Relaxed point defects in TaNaN2 (I-42d)

Each is one defect in a periodic cell, named by the atoms that it adds and removes. Nearby atoms may have rearranged, and its site needn't be the most stable one. Unless it was free, the lattice is the bulk crystal's, which may come from another functional.

One N vacancy (N31Na16Ta16, net moment 1 μB), relaxed in r2SCAN:
63
Lattice="-10.6651 0 0 0 -10.6651 0 5.3325 5.3325 8.7789" pbc="T T T"
Ta -0.01 -5.352 0.005
Ta -5.298 -5.34 0.017
Na -7.983 -2.636 0.016
Ta -0.124 -10.547 0.106
Na -7.94 -7.941 0.098
N -4.36 -9.332 1.097
N -6.135 -6.676 1.137
N -0.926 -6.698 1.087
N -9.824 -3.999 1.097
N -4.408 -3.999 1.097
N -6.135 -1.323 1.058
N -0.926 -1.301 1.108
Ta -0.124 -8.117 2.088
Na -7.94 -0.058 2.097
Ta -5.256 -8.025 2.212
Na -7.983 -5.363 2.178
Na -2.662 -5.345 2.211
Ta -5.298 -2.659 2.178
Ta -0.01 -2.647 2.189
Na -2.656 0.035 2.288
N 1.424 -7.357 3.005
N -6.659 -3.532 3.243
N -1.309 -3.533 3.311
N -3.992 -1.797 3.315
N 1.348 -1.777 3.257
N -6.58 1.699 3.264
N -3.973 -7.124 3.354
N -1.306 1.821 3.403
Na -0.021 -5.421 4.32
Ta -7.991 -2.671 4.35
Ta -7.971 2.587 4.271
Na -5.306 -5.313 4.364
Ta -2.65 -2.659 4.412
Na -5.31 -0.016 4.441
Na 0.026 0.006 4.412
Ta -2.661 2.691 4.489
N -7.154 -6.675 5.342
N 1.778 -4.024 5.407
N 1.817 1.311 5.446
N -3.515 -3.977 5.528
N -7.12 -1.365 5.483
N -1.787 -1.301 5.49
N -1.821 -6.656 5.631
N -3.555 1.358 5.566
Ta 2.672 -5.358 6.484
Na 0.023 -2.651 6.532
Na -5.306 -2.672 6.561
Ta -2.659 0.005 6.624
Ta 2.683 -0.008 6.561
Na 0.027 2.647 6.61
Ta -2.639 -5.253 6.702
Na -5.354 2.754 6.654
N 4.026 -4.487 7.57
N 1.36 4.458 7.619
N -1.247 -4.365 7.709
N -3.985 -0.889 7.716
N 1.341 -0.869 7.658
N -1.326 0.865 7.731
N 4.023 0.867 7.662
N -3.909 4.691 7.969
Na 2.676 -2.701 8.686
Ta 0.077 -5.306 8.761
Na 2.671 2.678 8.762
